Relaxed structures: P63/mmc InSe(0001) on Fm-3m YN(100)

5 cells of InSe(0001) on 6 of YN(100), with [1-100] along [011]; the film is strained by +3.0% and −0.9% in the plane and −0.6% along its normal. The learned potential PET-MAD placed the film on the substrate, for up to three pairs of terminations. DFT then relaxed up to 6 Å on each side of the interface, with the rest of the substrate held and the rest of the film rigid, and the same atoms of each slab alone.

The strained slab of P63/mmc InSe(0001) alone (30 In and 30 Se atoms), relaxed in r2SCAN+rVV10:
60
Lattice="-6.9108 0 0 -3.4554 -10.3662 0 0 0 35.84" pbc="T T F"
Se -6.856 -9.627 6.873
Se -3.402 -7.553 6.874
Se -6.857 -5.479 6.875
Se -3.403 -3.406 6.873
Se -6.857 -1.332 6.874
In -9.192 -9.625 8.119
In -5.738 -7.554 8.119
In -2.284 -5.479 8.119
In -5.738 -3.406 8.12
In -2.283 -1.335 8.118
In -9.198 -9.624 10.914
In -5.742 -7.552 10.914
In -2.288 -5.478 10.916
In -5.742 -3.405 10.915
In -2.288 -1.332 10.915
Se -6.861 -9.624 12.156
Se -3.405 -7.551 12.156
Se -6.861 -5.478 12.156
Se -3.405 -3.405 12.156
Se -6.861 -1.331 12.156
Se -9.207 -9.62 15.276
Se -5.752 -7.547 15.276
Se -2.297 -5.474 15.276
Se -5.752 -3.401 15.276
Se -2.297 -1.327 15.276
In -6.872 -9.62 16.518
In -3.416 -7.547 16.518
In -6.872 -5.474 16.518
In -3.416 -3.401 16.518
In -6.872 -1.327 16.518
In -6.873 -9.618 19.315
In -3.417 -7.545 19.315
In -6.873 -5.471 19.315
In -3.417 -3.398 19.315
In -6.873 -1.325 19.315
Se -9.207 -9.618 20.561
Se -5.752 -7.545 20.561
Se -2.296 -5.472 20.561
Se -5.752 -3.399 20.561
Se -2.296 -1.325 20.561
Se -6.858 -9.612 23.68
Se -3.403 -7.539 23.68
Se -6.858 -5.466 23.68
Se -3.403 -3.393 23.68
Se -6.858 -1.319 23.68
In -9.194 -9.613 24.925
In -5.739 -7.54 24.925
In -2.283 -5.466 24.925
In -5.739 -3.393 24.925
In -2.283 -1.32 24.925
In -9.189 -9.613 27.723
In -5.734 -7.54 27.723
In -2.279 -5.467 27.723
In -5.734 -3.393 27.723
In -2.279 -1.32 27.723
Se -6.853 -9.614 28.967
Se -3.398 -7.54 28.967
Se -6.853 -5.467 28.967
Se -3.398 -3.394 28.967
Se -6.853 -1.321 28.967
